Relaxed crystal structures

Sc8CN3 (R-3m), relaxed in r2SCAN+rVV10:
{"group": "R-3m", "cell": {"a": 6.475, "c": 16.074}, "sites": [["Sc", "6c", 0, 0, 0.2576], ["Sc", "18h", 0.1657, 0.8343, 0.5903], ["C", "3a", 0, 0, 0], ["N", "9e", 0.5, 0, 0]]}

Sc9Tl3C2 (P-3m1), relaxed in r2SCAN+rVV10:
{"group": "P-3m1", "cell": {"a": 6.391, "c": 7.84}, "sites": [["Sc", "3e", 0.5, 0, 0], ["Sc", "6i", 0.1701, 0.8299, 0.3288], ["Tl", "1a", 0, 0, 0], ["Tl", "2d", "1/3", "2/3", 0.6651], ["C", "2d", "1/3", "2/3", 0.1694]]}

Sc2CBi (P63/mmc), relaxed in r2SCAN+rVV10:
{"group": "P6_3/mmc", "cell": {"a": 3.443, "c": 14.503}, "sites": [["Sc", "4f", "1/3", "2/3", 0.5812], ["C", "2a", 0, 0, 0], ["Bi", "2c", "1/3", "2/3", 0.25]]}

Sc4C2S (Cmcm), relaxed in r2SCAN+rVV10:
{"group": "Cmcm", "cell": {"a": 3.402, "b": 11.16, "c": 11.356}, "sites": [["Sc", "4a", 0, 0, 0], ["Sc", "4c", 0, 0.4353, 0.25], ["Sc", "8f", 0, 0.2605, 0.6083], ["C", "8f", 0, 0.366, 0.0622], ["S", "4c", 0, 0.1091, 0.25]]}

Sc4C2S (R-3m), relaxed in r2SCAN+rVV10:
{"group": "R-3m", "cell": {"a": 3.403, "c": 34.192}, "sites": [["Sc", "6c", 0, 0, 0.1208], ["Sc", "6c", 0, 0, 0.3831], ["C", "6c", 0, 0, 0.246], ["S", "3a", 0, 0, 0]]}

Sc4CS2 (Cmmm), relaxed in r2SCAN+rVV10:
{"group": "Cmmm", "cell": {"a": 7.204, "b": 10.079, "c": 3.518}, "sites": [["Sc", "4g", 0.2836, 0, 0], ["Sc", "4j", 0, 0.275, 0.5], ["C", "2c", 0.5, 0, 0.5], ["S", "4e", 0.25, 0.25, 0]]}

Sc4CS2 (R-3m), relaxed in r2SCAN+rVV10:
{"group": "R-3m", "cell": {"a": 3.471, "c": 35.032}, "sites": [["Sc", "6c", 0, 0, 0.1298], ["Sc", "6c", 0, 0, 0.3676], ["S", "6c", 0, 0, 0.2493], ["C", "3a", 0, 0, 0]]}

Sc2CBi (P63/mmc), relaxed in PBEsol:
{"group": "P6_3/mmc", "cell": {"a": 3.405, "c": 14.584}, "sites": [["Sc", "4f", "1/3", "2/3", 0.5802], ["C", "2a", 0, 0, 0], ["Bi", "2c", "1/3", "2/3", 0.25]]}
